Relaxed structures from a DFT study of a neutral Ge atom on Si's site in Br-covered Si(001)-2×1

They can include metastable forms and reference structures, such as a clean host or a free molecule. Learned potentials proposed many of the starting structures, and made any amorphous part.

A slab (Br16GeH32Si223), relaxed in r2SCAN+rVV10 with the first 64 atoms held:
272
Lattice="15.3748 0 0 0 15.3748 0 0 0 32.5" pbc="T T F"
H 1.133 1.922 6
H 2.711 1.922 6
H 4.977 1.922 6
H 6.554 1.922 6
H 8.82 1.922 6
H 10.398 1.922 6
H 12.664 1.922 6
H 14.242 1.922 6
H 1.133 5.766 6
H 2.711 5.766 6
H 4.977 5.766 6
H 6.554 5.766 6
H 8.82 5.766 6
H 10.398 5.766 6
H 12.664 5.766 6
H 14.242 5.766 6
H 1.133 9.609 6
H 2.711 9.609 6
H 4.977 9.609 6
H 6.554 9.609 6
H 8.82 9.609 6
H 10.398 9.609 6
H 12.664 9.609 6
H 14.242 9.609 6
H 1.133 13.453 6
H 2.711 13.453 6
H 4.977 13.453 6
H 6.554 13.453 6
H 8.82 13.453 6
H 10.398 13.453 6
H 12.664 13.453 6
H 14.242 13.453 6
Si 0 1.922 6.968
Si 3.844 1.922 6.968
Si 7.687 1.922 6.968
Si 11.531 1.922 6.968
Si 0 5.766 6.968
Si 3.844 5.766 6.968
Si 7.687 5.766 6.968
Si 11.531 5.766 6.968
Si 0 9.609 6.968
Si 3.844 9.609 6.968
Si 7.687 9.609 6.968
Si 11.531 9.609 6.968
Si 0 13.453 6.968
Si 3.844 13.453 6.968
Si 7.687 13.453 6.968
Si 11.531 13.453 6.968
Si 0 0 8.327
Si 3.844 0 8.327
Si 7.687 0 8.327
Si 11.531 0 8.327
Si 0 3.844 8.327
Si 3.844 3.844 8.327
Si 7.687 3.844 8.327
Si 11.531 3.844 8.327
Si 0 7.687 8.327
Si 3.844 7.687 8.327
Si 7.687 7.687 8.327
Si 11.531 7.687 8.327
Si 0 11.531 8.327
Si 3.844 11.531 8.327
Si 7.687 11.531 8.327
Si 11.531 11.531 8.327
Si 1.922 0 9.682
Si 5.766 0 9.687
Si 9.609 0 9.681
Si 13.453 0 9.687
Si 1.922 3.844 9.681
Si 5.766 3.844 9.687
Si 9.609 3.844 9.681
Si 13.453 3.844 9.687
Si 1.922 7.687 9.681
Si 5.766 7.688 9.687
Si 9.609 7.687 9.681
Si 13.453 7.687 9.687
Si 1.922 11.531 9.681
Si 5.766 11.531 9.687
Si 9.609 11.531 9.681
Si 13.453 11.531 9.687
Si 1.922 1.922 11.037
Si 5.766 1.922 11.048
Si 9.609 1.922 11.037
Si 13.453 1.922 11.048
Si 1.922 5.766 11.037
Si 5.766 5.766 11.048
Si 9.609 5.766 11.037
Si 13.453 5.766 11.048
Si 1.922 9.609 11.037
Si 5.766 9.609 11.048
Si 9.609 9.609 11.037
Si 13.453 9.609 11.048
Si 1.922 13.453 11.037
Si 5.766 13.453 11.048
Si 9.609 13.453 11.037
Si 13.453 13.453 11.048
Si 0.006 1.922 12.401
Si 3.838 1.922 12.401
Si 7.694 1.922 12.401
Si 11.525 1.922 12.401
Si 0.006 5.765 12.401
Si 3.838 5.766 12.401
Si 7.694 5.766 12.401
Si 11.525 5.766 12.401
Si 0.006 9.609 12.401
Si 3.838 9.61 12.401
Si 7.694 9.609 12.401
Si 11.525 9.609 12.401
Si 0.006 13.452 12.401
Si 3.838 13.453 12.401
Si 7.694 13.453 12.401
Si 11.525 13.453 12.401
Si 0.01 0 13.759
Si 3.834 0.001 13.76
Si 7.697 0 13.76
Si 11.521 0 13.76
Si 0.01 3.844 13.761
Si 3.834 3.844 13.76
Si 7.697 3.844 13.76
Si 11.521 3.844 13.76
Si 0.01 7.687 13.761
Si 3.834 7.688 13.761
Si 7.697 7.687 13.761
Si 11.521 7.688 13.761
Si 0.01 11.53 13.761
Si 3.834 11.531 13.761
Si 7.697 11.531 13.76
Si 11.521 11.531 13.761
Si 1.922 0 15.138
Si 5.766 0 15.099
Si 9.609 0 15.14
Si 13.453 0 15.098
Si 1.922 3.844 15.14
Si 5.766 3.844 15.099
Si 9.609 3.844 15.14
Si 13.453 3.844 15.099
Si 1.922 7.687 15.14
Si 5.766 7.688 15.099
Si 9.609 7.687 15.141
Si 13.453 7.687 15.099
Si 1.922 11.531 15.14
Si 5.766 11.531 15.099
Si 9.609 11.531 15.14
Si 13.452 11.53 15.099
Si 5.766 1.922 16.449
Si 13.453 1.922 16.448
Si 5.766 13.453 16.449
Si 13.453 13.453 16.449
Si 1.922 1.921 16.506
Si 9.61 1.922 16.507
Si 1.922 5.766 16.508
Si 5.766 5.766 16.45
Si 9.609 5.766 16.509
Si 13.452 5.766 16.45
Si 1.922 9.609 16.508
Si 5.766 9.609 16.45
Si 9.609 9.609 16.509
Si 13.452 9.609 16.451
Si 1.922 13.454 16.506
Si 9.61 13.453 16.508
Si 3.874 1.921 17.836
Si 7.658 1.922 17.838
Si 11.562 1.921 17.837
Si 15.344 1.921 17.836
Si 3.875 5.766 17.838
Si 7.657 5.766 17.839
Si 11.561 5.766 17.84
Si 15.344 5.766 17.838
Si 3.875 9.609 17.838
Si 7.657 9.609 17.839
Si 11.561 9.608 17.84
Si 15.344 9.609 17.838
Si 3.874 13.454 17.835
Si 7.657 13.453 17.838
Si 11.562 13.453 17.837
Si 15.344 13.454 17.836
Si 3.888 0 19.196
Si 7.642 0 19.197
Si 11.577 0 19.196
Si 15.33 0 19.196
Si 3.888 3.842 19.195
Si 7.644 3.844 19.198
Si 11.578 3.843 19.196
Si 15.33 3.843 19.195
Si 3.889 7.687 19.198
Si 7.643 7.688 19.199
Si 11.574 7.687 19.202
Si 15.329 7.687 19.197
Si 3.888 11.533 19.194
Si 7.644 11.531 19.198
Si 11.577 11.532 19.196
Si 15.33 11.532 19.195
Si 1.922 0 20.461
Si 9.61 0 20.461
Si 1.922 3.843 20.461
Si 9.612 3.843 20.463
Si 1.921 7.687 20.462
Si 9.606 7.687 20.469
Si 1.922 11.532 20.461
Si 9.612 11.531 20.463
Si 5.765 0 20.645
Si 13.453 0 20.646
Si 5.764 3.841 20.643
Si 13.455 3.842 20.645
Si 5.767 7.688 20.648
Si 13.452 7.687 20.649
Si 5.764 11.535 20.643
Si 13.455 11.533 20.645
Si 1.922 1.922 21.788
Si 9.61 1.921 21.789
Si 1.921 5.765 21.788
Si 9.608 5.763 21.795
Si 1.92 9.61 21.788
Si 9.608 9.611 21.795
Si 1.922 13.453 21.788
Si 9.61 13.454 21.789
Si 5.765 1.921 22.039
Si 13.454 1.921 22.039
Si 5.76 5.761 22.036
Si 13.455 5.762 22.038
Si 5.76 9.614 22.036
Si 13.455 9.612 22.038
Si 5.765 13.454 22.039
Si 13.454 13.453 22.039
Si 0.097 1.922 23.279
Si 3.747 1.922 23.279
Si 7.784 1.916 23.277
Si 11.436 1.921 23.279
Si 7.774 5.731 23.274
Si 0.097 5.765 23.28
Si 3.745 5.764 23.278
Si 11.44 5.76 23.282
Si 0.097 9.609 23.28
Si 3.745 9.611 23.277
Si 7.774 9.645 23.274
Si 11.439 9.615 23.282
Si 0.097 13.453 23.279
Si 3.747 13.453 23.279
Si 7.784 13.46 23.277
Si 11.436 13.454 23.279
Si 0.716 0 24.489
Si 3.128 0 24.489
Si 8.404 0 24.489
Si 10.817 0 24.489
Si 0.715 3.843 24.49
Si 3.128 3.843 24.49
Si 8.402 3.827 24.495
Si 10.815 3.84 24.493
Si 0.719 7.687 24.489
Si 3.132 7.688 24.487
Ge 8.414 7.688 24.5
Si 10.867 7.687 24.501
Si 0.715 11.532 24.489
Si 3.128 11.532 24.49
Si 8.402 11.548 24.495
Si 10.815 11.535 24.493
Br 3.862 0.002 26.585
Br 7.67 -0.001 26.584
Br 11.551 0 26.585
Br 15.358 -0.001 26.586
Br 3.861 3.844 26.585
Br 7.667 3.837 26.587
Br 11.547 3.842 26.59
Br 15.355 3.844 26.586
Br 0.003 7.687 26.591
Br 3.876 7.689 26.576
Br 11.598 7.687 26.592
Br 3.861 11.53 26.585
Br 7.667 11.534 26.587
Br 11.548 11.533 26.589
Br 15.355 11.532 26.585
Br 7.68 7.686 26.696

A slab (Br16GeH32Si223), relaxed in r2SCAN+rVV10 with the first 64 atoms held:
272
Lattice="15.3748 0 0 0 15.3748 0 0 0 32.5" pbc="T T F"
H 1.133 1.922 6
H 2.711 1.922 6
H 4.977 1.922 6
H 6.554 1.922 6
H 8.82 1.922 6
H 10.398 1.922 6
H 12.664 1.922 6
H 14.242 1.922 6
H 1.133 5.766 6
H 2.711 5.766 6
H 4.977 5.766 6
H 6.554 5.766 6
H 8.82 5.766 6
H 10.398 5.766 6
H 12.664 5.766 6
H 14.242 5.766 6
H 1.133 9.609 6
H 2.711 9.609 6
H 4.977 9.609 6
H 6.554 9.609 6
H 8.82 9.609 6
H 10.398 9.609 6
H 12.664 9.609 6
H 14.242 9.609 6
H 1.133 13.453 6
H 2.711 13.453 6
H 4.977 13.453 6
H 6.554 13.453 6
H 8.82 13.453 6
H 10.398 13.453 6
H 12.664 13.453 6
H 14.242 13.453 6
Si 0 1.922 6.968
Si 3.844 1.922 6.968
Si 7.687 1.922 6.968
Si 11.531 1.922 6.968
Si 0 5.766 6.968
Si 3.844 5.766 6.968
Si 7.687 5.766 6.968
Si 11.531 5.766 6.968
Si 0 9.609 6.968
Si 3.844 9.609 6.968
Si 7.687 9.609 6.968
Si 11.531 9.609 6.968
Si 0 13.453 6.968
Si 3.844 13.453 6.968
Si 7.687 13.453 6.968
Si 11.531 13.453 6.968
Si 0 0 8.327
Si 3.844 0 8.327
Si 7.687 0 8.327
Si 11.531 0 8.327
Si 0 3.844 8.327
Si 3.844 3.844 8.327
Si 7.687 3.844 8.327
Si 11.531 3.844 8.327
Si 0 7.687 8.327
Si 3.844 7.687 8.327
Si 7.687 7.687 8.327
Si 11.531 7.687 8.327
Si 0 11.531 8.327
Si 3.844 11.531 8.327
Si 7.687 11.531 8.327
Si 11.531 11.531 8.327
Si 1.922 0 9.681
Si 5.766 0 9.687
Si 9.609 0 9.681
Si 13.453 0 9.687
Si 1.922 3.844 9.681
Si 5.766 3.844 9.687
Si 9.609 3.844 9.681
Si 13.453 3.844 9.687
Si 1.922 7.688 9.681
Si 5.766 7.687 9.687
Si 9.609 7.687 9.681
Si 13.453 7.687 9.687
Si 1.922 11.531 9.681
Si 5.766 11.531 9.687
Si 9.609 11.531 9.681
Si 13.453 11.531 9.687
Si 1.922 1.922 11.037
Si 5.766 1.922 11.048
Si 9.609 1.922 11.037
Si 13.453 1.922 11.048
Si 1.922 5.766 11.037
Si 5.766 5.766 11.048
Si 9.609 5.766 11.037
Si 13.453 5.765 11.048
Si 1.922 9.609 11.037
Si 5.766 9.609 11.048
Si 9.609 9.609 11.037
Si 13.453 9.609 11.048
Si 1.922 13.453 11.037
Si 5.766 13.453 11.048
Si 9.609 13.453 11.037
Si 13.453 13.453 11.048
Si 0.006 1.921 12.401
Si 3.838 1.922 12.401
Si 7.694 1.922 12.402
Si 11.525 1.922 12.401
Si 0.006 5.765 12.401
Si 3.838 5.766 12.401
Si 7.694 5.765 12.401
Si 11.525 5.766 12.401
Si 0.006 9.609 12.401
Si 3.838 9.61 12.402
Si 7.694 9.609 12.402
Si 11.525 9.61 12.401
Si 0.006 13.453 12.4
Si 3.838 13.453 12.402
Si 7.694 13.453 12.401
Si 11.524 13.453 12.401
Si 0.01 -0.001 13.76
Si 3.834 0.001 13.761
Si 7.697 0 13.761
Si 11.521 0 13.76
Si 0.01 3.843 13.76
Si 3.834 3.844 13.761
Si 7.697 3.844 13.761
Si 11.521 3.844 13.761
Si 0.01 7.687 13.76
Si 3.834 7.688 13.761
Si 7.697 7.687 13.761
Si 11.521 7.688 13.761
Si 0.01 11.531 13.76
Si 3.834 11.532 13.761
Si 7.697 11.531 13.761
Si 11.521 11.532 13.76
Si 1.922 -0.001 15.14
Si 5.766 0 15.099
Si 9.609 0 15.141
Si 13.453 -0.001 15.098
Si 1.922 3.844 15.14
Si 5.766 3.844 15.099
Si 9.609 3.844 15.141
Si 13.453 3.844 15.098
Si 1.922 7.687 15.14
Si 5.766 7.687 15.099
Si 9.609 7.687 15.141
Si 13.453 7.687 15.098
Si 1.921 11.532 15.139
Si 5.766 11.531 15.099
Si 9.609 11.531 15.141
Si 13.453 11.532 15.098
Si 5.766 1.922 16.45
Si 13.453 1.921 16.448
Si 5.766 5.766 16.45
Si 13.453 5.766 16.449
Si 5.766 9.609 16.45
Si 13.453 9.61 16.448
Si 13.453 13.453 16.449
Si 1.921 1.921 16.507
Si 9.609 1.922 16.508
Si 1.922 5.766 16.508
Si 9.609 5.766 16.509
Si 1.921 9.61 16.507
Si 9.609 9.609 16.509
Si 1.923 13.453 16.508
Si 5.766 13.453 16.45
Si 9.609 13.453 16.509
Si 3.873 1.92 17.836
Si 7.657 1.923 17.839
Si 11.564 1.921 17.836
Si 15.343 1.922 17.837
Si 3.874 5.765 17.838
Si 7.656 5.766 17.839
Si 11.562 5.765 17.839
Si 15.343 5.766 17.838
Si 3.873 9.611 17.835
Si 7.657 9.609 17.839
Si 11.564 9.61 17.836
Si 15.343 9.61 17.837
Si 3.876 13.453 17.839
Si 7.657 13.453 17.839
Si 11.562 13.453 17.839
Si 15.344 13.453 17.837
Si 3.89 0.001 19.198
Si 7.643 0.001 19.198
Si 11.577 0.001 19.197
Si 15.33 0 19.196
Si 3.886 3.841 19.194
Si 7.643 3.844 19.199
Si 11.577 3.842 19.196
Si 15.328 3.843 19.196
Si 3.886 7.69 19.194
Si 7.642 7.687 19.199
Si 11.577 7.689 19.196
Si 15.328 7.688 19.196
Si 3.89 11.531 19.198
Si 7.643 11.531 19.198
Si 11.577 11.53 19.197
Si 15.33 11.532 19.196
Si 1.922 0 20.462
Si 9.611 0.002 20.463
Si 1.92 3.843 20.461
Si 9.612 3.843 20.462
Si 1.92 7.688 20.46
Si 9.611 7.688 20.462
Si 1.922 11.531 20.462
Si 9.611 11.529 20.463
Si 5.767 0.001 20.648
Si 13.454 0 20.646
Si 5.762 3.84 20.643
Si 13.453 3.844 20.648
Si 5.762 7.691 20.643
Si 13.453 7.687 20.648
Si 5.767 11.53 20.648
Si 13.454 11.531 20.646
Si 1.922 1.922 21.789
Si 9.611 1.923 21.793
Si 1.913 5.766 21.786
Si 9.624 5.765 21.782
Si 1.922 9.609 21.789
Si 9.611 9.608 21.793
Si 1.923 13.453 21.789
Si 9.612 13.453 21.787
Si 5.767 1.923 22.043
Si 13.455 1.921 22.039
Si 5.738 5.766 22.023
Si 13.452 5.765 22.044
Si 5.767 9.609 22.043
Si 13.455 9.61 22.039
Si 5.765 13.453 22.04
Si 13.454 13.453 22.039
Si 0.097 1.922 23.28
Si 3.747 1.921 23.278
Si 7.785 1.916 23.284
Si 11.439 1.92 23.28
Si 0.094 5.765 23.283
Si 3.736 5.765 23.273
Ge 7.767 5.766 23.303
Si 11.435 5.766 23.282
Si 0.097 9.609 23.28
Si 3.747 9.611 23.278
Si 7.786 9.615 23.285
Si 11.439 9.611 23.28
Si 0.097 13.453 23.279
Si 3.748 13.453 23.281
Si 7.786 13.453 23.274
Si 11.437 13.453 23.279
Si 0.715 0 24.489
Si 3.128 0 24.49
Si 10.818 -0.001 24.49
Si 0.717 3.843 24.492
Si 3.129 3.843 24.486
Si 8.417 3.815 24.519
Si 10.826 3.839 24.495
Si 0.717 7.688 24.492
Si 3.129 7.688 24.486
Si 8.417 7.717 24.519
Si 10.826 7.692 24.495
Si 0.715 11.531 24.489
Si 3.127 11.531 24.49
Si 8.405 11.537 24.487
Si 10.817 11.533 24.49
Si 8.405 15.369 24.486
Br 3.858 0.002 26.588
Br 11.546 -0.001 26.587
Br 15.356 -0.001 26.586
Br 3.878 3.847 26.577
Br 7.7 3.82 26.619
Br 11.577 3.844 26.585
Br 15.372 3.843 26.592
Br 3.879 7.685 26.577
Br 7.702 7.709 26.62
Br 11.579 7.687 26.585
Br 15.372 7.688 26.593
Br 3.857 11.529 26.588
Br 7.664 11.538 26.58
Br 11.547 11.531 26.587
Br 15.355 11.532 26.585
Br 7.666 15.366 26.58

A slab (Br16GeH32Si223), relaxed in r2SCAN+rVV10 with the first 64 atoms held:
272
Lattice="15.3748 0 0 0 15.3748 0 0 0 32.5" pbc="T T F"
H 1.133 1.922 6
H 2.711 1.922 6
H 4.977 1.922 6
H 6.554 1.922 6
H 8.82 1.922 6
H 10.398 1.922 6
H 12.664 1.922 6
H 14.242 1.922 6
H 1.133 5.766 6
H 2.711 5.766 6
H 4.977 5.766 6
H 6.554 5.766 6
H 8.82 5.766 6
H 10.398 5.766 6
H 12.664 5.766 6
H 14.242 5.766 6
H 1.133 9.609 6
H 2.711 9.609 6
H 4.977 9.609 6
H 6.554 9.609 6
H 8.82 9.609 6
H 10.398 9.609 6
H 12.664 9.609 6
H 14.242 9.609 6
H 1.133 13.453 6
H 2.711 13.453 6
H 4.977 13.453 6
H 6.554 13.453 6
H 8.82 13.453 6
H 10.398 13.453 6
H 12.664 13.453 6
H 14.242 13.453 6
Si 0 1.922 6.968
Si 3.844 1.922 6.968
Si 7.687 1.922 6.968
Si 11.531 1.922 6.968
Si 0 5.766 6.968
Si 3.844 5.766 6.968
Si 7.687 5.766 6.968
Si 11.531 5.766 6.968
Si 0 9.609 6.968
Si 3.844 9.609 6.968
Si 7.687 9.609 6.968
Si 11.531 9.609 6.968
Si 0 13.453 6.968
Si 3.844 13.453 6.968
Si 7.687 13.453 6.968
Si 11.531 13.453 6.968
Si 0 0 8.327
Si 3.844 0 8.327
Si 7.687 0 8.327
Si 11.531 0 8.327
Si 0 3.844 8.327
Si 3.844 3.844 8.327
Si 7.687 3.844 8.327
Si 11.531 3.844 8.327
Si 0 7.687 8.327
Si 3.844 7.687 8.327
Si 7.687 7.687 8.327
Si 11.531 7.687 8.327
Si 0 11.531 8.327
Si 3.844 11.531 8.327
Si 7.687 11.531 8.327
Si 11.531 11.531 8.327
Si 1.922 0 9.681
Si 5.766 0 9.687
Si 9.609 0 9.681
Si 13.453 0 9.687
Si 1.922 3.844 9.681
Si 5.766 3.844 9.687
Si 9.609 3.844 9.681
Si 13.453 3.844 9.687
Si 1.922 7.687 9.682
Si 5.766 7.688 9.687
Si 9.609 7.687 9.681
Si 13.453 7.687 9.687
Si 1.922 11.531 9.681
Si 5.766 11.531 9.687
Si 9.609 11.531 9.681
Si 13.453 11.531 9.687
Si 1.922 1.922 11.037
Si 5.766 1.922 11.048
Si 9.609 1.922 11.037
Si 13.453 1.922 11.048
Si 1.922 5.766 11.037
Si 5.766 5.766 11.048
Si 9.609 5.766 11.037
Si 13.453 5.765 11.048
Si 1.922 9.609 11.038
Si 5.766 9.609 11.048
Si 9.609 9.609 11.037
Si 13.453 9.609 11.048
Si 1.922 13.453 11.037
Si 5.766 13.453 11.048
Si 9.609 13.453 11.037
Si 13.453 13.453 11.047
Si 0.006 1.922 12.402
Si 3.838 1.922 12.401
Si 7.694 1.922 12.402
Si 11.525 1.922 12.401
Si 0.006 5.765 12.401
Si 3.838 5.766 12.402
Si 7.694 5.765 12.402
Si 11.525 5.766 12.401
Si 0.006 9.609 12.402
Si 3.838 9.61 12.402
Si 7.694 9.609 12.401
Si 11.525 9.609 12.402
Si 0.006 13.452 12.4
Si 3.838 13.453 12.401
Si 7.694 13.453 12.401
Si 11.526 13.453 12.4
Si 0.009 -0.001 13.76
Si 3.834 0 13.76
Si 7.697 -0.001 13.761
Si 11.522 0 13.76
Si 0.01 3.843 13.761
Si 3.834 3.844 13.761
Si 7.697 3.844 13.761
Si 11.522 3.844 13.761
Si 0.01 7.687 13.761
Si 3.834 7.688 13.761
Si 7.697 7.687 13.761
Si 11.522 7.688 13.761
Si 0.009 11.531 13.76
Si 3.834 11.532 13.76
Si 7.697 11.531 13.76
Si 11.522 11.532 13.76
Si 1.921 -0.001 15.139
Si 5.766 0 15.099
Si 9.61 -0.001 15.139
Si 13.453 0 15.099
Si 1.922 3.844 15.14
Si 5.766 3.844 15.099
Si 9.61 3.844 15.14
Si 13.453 3.844 15.099
Si 1.922 7.687 15.14
Si 5.766 7.688 15.099
Si 9.61 7.687 15.14
Si 13.453 7.687 15.099
Si 1.921 11.532 15.139
Si 5.766 11.531 15.099
Si 9.61 11.532 15.139
Si 13.453 11.531 15.099
Si 5.766 1.922 16.45
Si 13.453 1.922 16.45
Si 5.766 5.766 16.45
Si 5.766 9.61 16.45
Si 1.92 1.92 16.506
Si 9.611 1.92 16.506
Si 1.922 5.766 16.509
Si 9.609 5.766 16.509
Si 13.453 5.765 16.451
Si 1.92 9.611 16.506
Si 9.611 9.611 16.506
Si 13.453 9.609 16.45
Si 1.922 13.453 16.508
Si 5.766 13.453 16.451
Si 9.609 13.453 16.508
Si 13.453 13.453 16.45
Si 3.872 1.919 17.835
Si 7.66 1.92 17.835
Si 11.562 1.922 17.838
Si 15.344 1.922 17.838
Si 3.875 5.765 17.839
Si 7.656 5.766 17.839
Si 11.562 5.765 17.839
Si 15.344 5.766 17.839
Si 3.872 9.612 17.835
Si 7.66 9.612 17.835
Si 11.562 9.609 17.838
Si 15.344 9.609 17.838
Si 3.874 13.453 17.839
Si 7.657 13.453 17.839
Si 11.562 13.453 17.838
Si 15.345 13.453 17.838
Si 3.889 0 19.198
Si 7.643 0 19.198
Si 11.576 0 19.197
Si 15.33 0 19.197
Si 3.885 3.84 19.194
Si 7.646 3.84 19.194
Si 11.577 3.843 19.199
Si 15.33 3.844 19.198
Si 3.885 7.691 19.194
Si 7.646 7.691 19.194
Si 11.577 7.687 19.198
Si 15.33 7.687 19.198
Si 3.889 11.531 19.198
Si 7.643 11.531 19.198
Si 11.576 11.531 19.197
Si 15.33 11.531 19.197
Si 1.922 0.001 20.463
Si 9.61 0 20.463
Si 1.921 3.844 20.465
Si 9.61 3.844 20.465
Si 1.921 7.687 20.465
Si 9.61 7.687 20.465
Si 1.922 11.531 20.463
Si 9.61 11.53 20.463
Si 13.453 -0.001 20.645
Si 5.766 3.818 20.631
Si 13.453 3.844 20.648
Si 5.766 7.714 20.631
Si 13.453 7.687 20.648
Si 5.766 11.534 20.648
Si 13.453 11.532 20.646
Si 5.766 15.372 20.648
Si 1.921 1.922 21.792
Si 9.611 1.922 21.792
Si 1.914 5.766 21.794
Si 9.617 5.765 21.794
Si 1.921 9.609 21.792
Si 9.611 9.609 21.792
Si 1.922 13.453 21.789
Si 9.61 13.453 21.79
Si 5.766 1.916 22.043
Si 13.453 1.92 22.039
Ge 5.766 5.766 22.05
Si 13.453 5.765 22.043
Si 5.766 9.615 22.043
Si 13.453 9.611 22.039
Si 5.766 13.453 22.04
Si 13.453 13.453 22.04
Si 0.094 1.92 23.281
Si 3.746 1.924 23.282
Si 7.786 1.924 23.282
Si 11.438 1.921 23.28
Si 0.092 5.765 23.285
Si 3.717 5.765 23.303
Si 7.814 5.766 23.303
Si 11.44 5.765 23.284
Si 0.094 9.611 23.28
Si 3.746 9.608 23.282
Si 7.786 9.608 23.282
Si 11.438 9.611 23.28
Si 0.096 13.453 23.279
Si 3.747 13.453 23.279
Si 7.784 13.453 23.279
Si 11.435 13.453 23.279
Si 0.715 -0.001 24.49
Si 3.128 0 24.49
Si 8.404 0 24.49
Si 10.817 0 24.49
Si 0.707 3.84 24.496
Si 3.117 3.837 24.503
Si 8.414 3.838 24.503
Si 10.825 3.841 24.495
Si 0.707 7.691 24.496
Si 3.118 7.694 24.502
Si 8.414 7.694 24.503
Si 10.825 7.691 24.495
Si 0.715 11.532 24.49
Si 3.128 11.532 24.49
Si 8.404 11.532 24.49
Si 10.816 11.532 24.49
Br 3.862 0 26.586
Br 11.55 -0.001 26.586
Br 15.358 -0.001 26.587
Br 3.855 3.837 26.598
Br 7.676 3.836 26.598
Br 11.559 3.842 26.591
Br 15.347 3.842 26.592
Br 3.856 7.696 26.597
Br 7.678 7.693 26.599
Br 11.561 7.689 26.59
Br 15.348 7.689 26.592
Br 3.861 11.533 26.586
Br 7.67 11.532 26.586
Br 11.55 11.532 26.586
Br 15.357 11.532 26.587
Br 7.671 15.372 26.586
